Relaxed structures: P21/c MoO2(10-1) on Cmcm HfSi2(001)

3 cells of MoO2(10-1) on 3 of HfSi2(001), with [111] along [1-10]; the film is strained by +2.1% and −4.1% in the plane and +0.8% along its normal. The learned potential PET-MAD placed the film on the substrate, for up to three pairs of terminations. DFT then relaxed up to 6 Å on each side of the interface, with the rest of the substrate held and the rest of the film rigid, and the same atoms of each slab alone.

The interface (21 Hf, 30 Mo, 60 O and 42 Si atoms), relaxed in r2SCAN+rVV10:
153
Lattice="-1.8248 7.271 0 -10.9485 0 0 0 0 38.4" pbc="T T F"
Si -10.944 6.727 6.945
Si -7.294 6.727 6.945
Si -3.645 6.727 6.945
Hf -10.947 1.518 7.21
Hf -7.298 1.518 7.21
Hf -3.648 1.518 7.21
Si -9.118 3.585 7.221
Si -5.469 3.585 7.221
Si -1.819 3.585 7.221
Si -9.122 0.724 8.937
Si -5.473 0.724 8.937
Si -1.823 0.724 8.937
Si -10.946 3.642 8.896
Si -7.297 3.642 8.896
Si -3.647 3.642 8.896
Hf -9.122 5.769 8.868
Hf -5.473 5.769 8.868
Hf -1.823 5.769 8.868
Si -10.947 6.465 10.747
Si -7.297 6.465 10.747
Si -3.648 6.465 10.747
Hf -10.948 1.536 10.765
Hf -7.298 1.536 10.765
Hf -3.649 1.536 10.765
Si -9.121 3.64 10.776
Si -5.472 3.64 10.776
Si -1.822 3.64 10.776
Si -9.124 0.776 12.569
Si -5.474 0.776 12.569
Si -1.825 0.776 12.569
Si -10.948 3.636 12.569
Si -7.299 3.636 12.569
Si -3.65 3.636 12.569
Hf -9.124 5.737 12.569
Hf -5.474 5.737 12.569
Hf -1.825 5.737 12.569
Hf -10.958 1.518 14.391
Hf -7.295 1.52 14.354
Hf -3.633 1.506 14.413
Si -9.111 3.641 14.449
Si -5.482 3.636 14.407
Si -10.947 6.473 14.397
Si -7.304 6.483 14.378
Si -3.65 6.511 14.4
Si -1.831 3.623 14.455
Si -9.108 0.763 16.154
Si -5.505 0.751 16.178
Si -7.331 3.633 16.23
Si -3.725 3.627 16.213
Hf -1.839 5.727 16.234
Hf -9.088 5.789 16.236
Hf -5.474 5.753 16.173
Si -10.922 3.653 16.27
Si -1.747 0.546 16.367
Hf -3.644 1.417 17.87
Hf -7.325 1.403 18.031
Hf -10.76 1.576 18.044
Si -1.971 3.552 18.041
Si -10.973 6.405 18.038
Si -9.018 3.675 18.056
Si -7.225 6.619 18.128
Si -5.014 3.568 19.073
O -0.965 2.944 19.395
O -5.283 5.18 19.371
O -2.409 0.518 19.519
O -6.543 3.009 19.451
O -11.008 5.631 19.546
Si -2.796 6.856 19.56
O -7.59 0.654 19.864
Mo -9.48 0.269 20.348
Mo -2.905 2.526 20.323
Mo -1.725 4.677 20.337
Mo -7.198 4.996 20.387
Mo -8.42 2.414 20.477
Mo -6.008 7.105 20.463
O -2.15 6.684 21.187
O -4.5 1.646 21.341
O -10.064 1.86 21.435
O -3.314 4.17 21.434
O -8.764 4.288 21.354
O -7.621 6.586 21.472
O -6.079 4.187 21.731
O -1.856 1.772 21.813
O -11.493 4.143 21.902
O -4.755 6.518 21.861
O -10.468 6.695 21.927
O -7.275 1.768 22.021
Mo -5.634 2.545 22.81
Mo -9.916 5.012 22.826
Mo -1.39 0.168 22.86
Mo -11.258 2.345 22.896
Mo -4.53 4.732 22.873
Mo -8.842 7.187 22.93
O -5.411 0.783 23.842
O -9.666 3.212 23.83
O -2.962 5.624 23.813
O -10.801 0.674 23.966
O -4.117 3.086 23.958
O -8.39 5.527 23.981
O -2.586 0.701 24.224
O -6.836 3.139 24.217
O -11.104 5.544 24.238
O -1.485 3.124 24.328
O -5.738 5.549 24.299
O -8.169 0.691 24.361
Mo -4.18 0.134 25.229
Mo -8.438 2.558 25.229
Mo -1.747 4.981 25.229
Mo -3.006 2.264 25.372
Mo -7.263 4.687 25.372
Mo -11.521 7.111 25.372
O -9.93 1.682 26.329
O -3.24 4.106 26.329
O -7.497 6.529 26.329
O -4.541 1.669 26.454
O -8.799 4.093 26.454
O -2.108 6.516 26.454
O -7.291 1.705 26.621
O -11.549 4.129 26.621
O -4.858 6.553 26.621
O -1.753 1.603 26.764
O -6.011 4.026 26.764
O -10.269 6.45 26.764
Mo -6.865 0.059 27.661
Mo -11.122 2.483 27.661
Mo -4.432 4.907 27.661
Mo -5.804 2.255 27.767
Mo -10.061 4.679 27.767
Mo -3.371 7.102 27.767
O -10.916 0.715 28.794
O -4.226 3.138 28.794
O -8.483 5.562 28.794
O -5.412 0.623 28.916
O -9.67 3.047 28.916
O -2.979 5.47 28.916
O -8.066 0.628 29.181
O -1.375 3.051 29.181
O -5.633 5.475 29.181
O -2.646 0.639 29.288
O -6.904 3.063 29.288
O -11.162 5.487 29.288
Mo -9.723 0.046 30.068
Mo -3.032 2.469 30.068
Mo -7.29 4.893 30.068
Mo -8.53 2.294 30.176
Mo -1.839 4.718 30.176
Mo -6.096 7.141 30.176
O -4.011 1.379 31.318
O -8.269 3.803 31.318
O -1.578 6.227 31.318
O -9.197 1.154 31.533
O -2.506 3.577 31.533
O -6.764 6.001 31.533

The strained slab of P21/c MoO2(10-1) alone (30 Mo and 60 O atoms), relaxed in r2SCAN+rVV10:
90
Lattice="-1.8248 7.271 0 -10.9485 0 0 0 0 25.6" pbc="T T F"
O -3.268 1.029 6.677
O -8.742 1.112 6.666
O -7.526 3.453 6.677
O -2.051 3.536 6.666
O -11.784 5.877 6.677
O -6.309 5.96 6.666
Mo -2.947 2.423 7.949
Mo -7.205 4.846 7.949
Mo -11.463 7.27 7.949
Mo -8.387 2.395 8.054
Mo -1.696 4.819 8.054
Mo -5.954 7.243 8.054
O -10.12 1.767 8.747
O -4.643 1.785 8.716
O -8.9 4.209 8.716
O -3.43 4.191 8.747
O -7.688 6.615 8.747
O -2.21 6.633 8.716
O -7.216 1.691 9.339
O -1.831 1.768 9.252
O -11.473 4.115 9.339
O -6.089 4.191 9.252
O -4.783 6.538 9.339
O -10.347 6.615 9.252
Mo -1.347 0.132 10.345
Mo -5.605 2.556 10.345
Mo -9.863 4.98 10.345
Mo -11.223 2.295 10.412
Mo -4.532 4.718 10.412
Mo -8.79 7.142 10.412
O -5.359 0.737 11.289
O -9.617 3.161 11.288
O -2.926 5.585 11.289
O -10.751 0.649 11.438
O -4.061 3.073 11.438
O -8.319 5.497 11.438
O -2.559 0.663 11.702
O -6.817 3.087 11.702
O -11.075 5.511 11.702
O -8.134 0.649 11.794
O -1.444 3.073 11.793
O -5.701 5.496 11.794
Mo -4.142 0.09 12.728
Mo -8.399 2.514 12.728
Mo -1.709 4.938 12.728
Mo -2.967 2.22 12.871
Mo -7.225 4.644 12.871
Mo -11.483 7.067 12.871
O -9.892 1.639 13.828
O -3.201 4.062 13.828
O -7.459 6.486 13.828
O -4.502 1.626 13.953
O -8.76 4.049 13.953
O -2.069 6.473 13.953
O -7.252 1.662 14.12
O -11.51 4.086 14.12
O -4.819 6.509 14.12
O -1.715 1.559 14.264
O -5.972 3.983 14.264
O -10.23 6.407 14.264
Mo -6.826 0.016 15.161
Mo -11.084 2.44 15.161
Mo -4.393 4.863 15.161
Mo -5.765 2.212 15.266
Mo -10.023 4.635 15.266
Mo -3.332 7.059 15.266
O -10.878 0.671 16.294
O -4.187 3.095 16.294
O -8.445 5.519 16.294
O -5.374 0.579 16.415
O -9.632 3.003 16.415
O -2.941 5.427 16.415
O -8.027 0.584 16.68
O -1.337 3.008 16.68
O -5.594 5.431 16.68
O -2.608 0.596 16.788
O -6.865 3.02 16.788
O -11.123 5.443 16.788
Mo -9.685 0.002 17.567
Mo -2.994 2.426 17.567
Mo -7.252 4.849 17.567
Mo -8.491 2.251 17.675
Mo -1.8 4.674 17.675
Mo -6.058 7.098 17.675
O -3.973 1.336 18.817
O -8.23 3.76 18.817
O -12.488 6.183 18.817
O -9.158 1.11 19.032
O -2.468 3.534 19.032
O -6.725 5.957 19.032
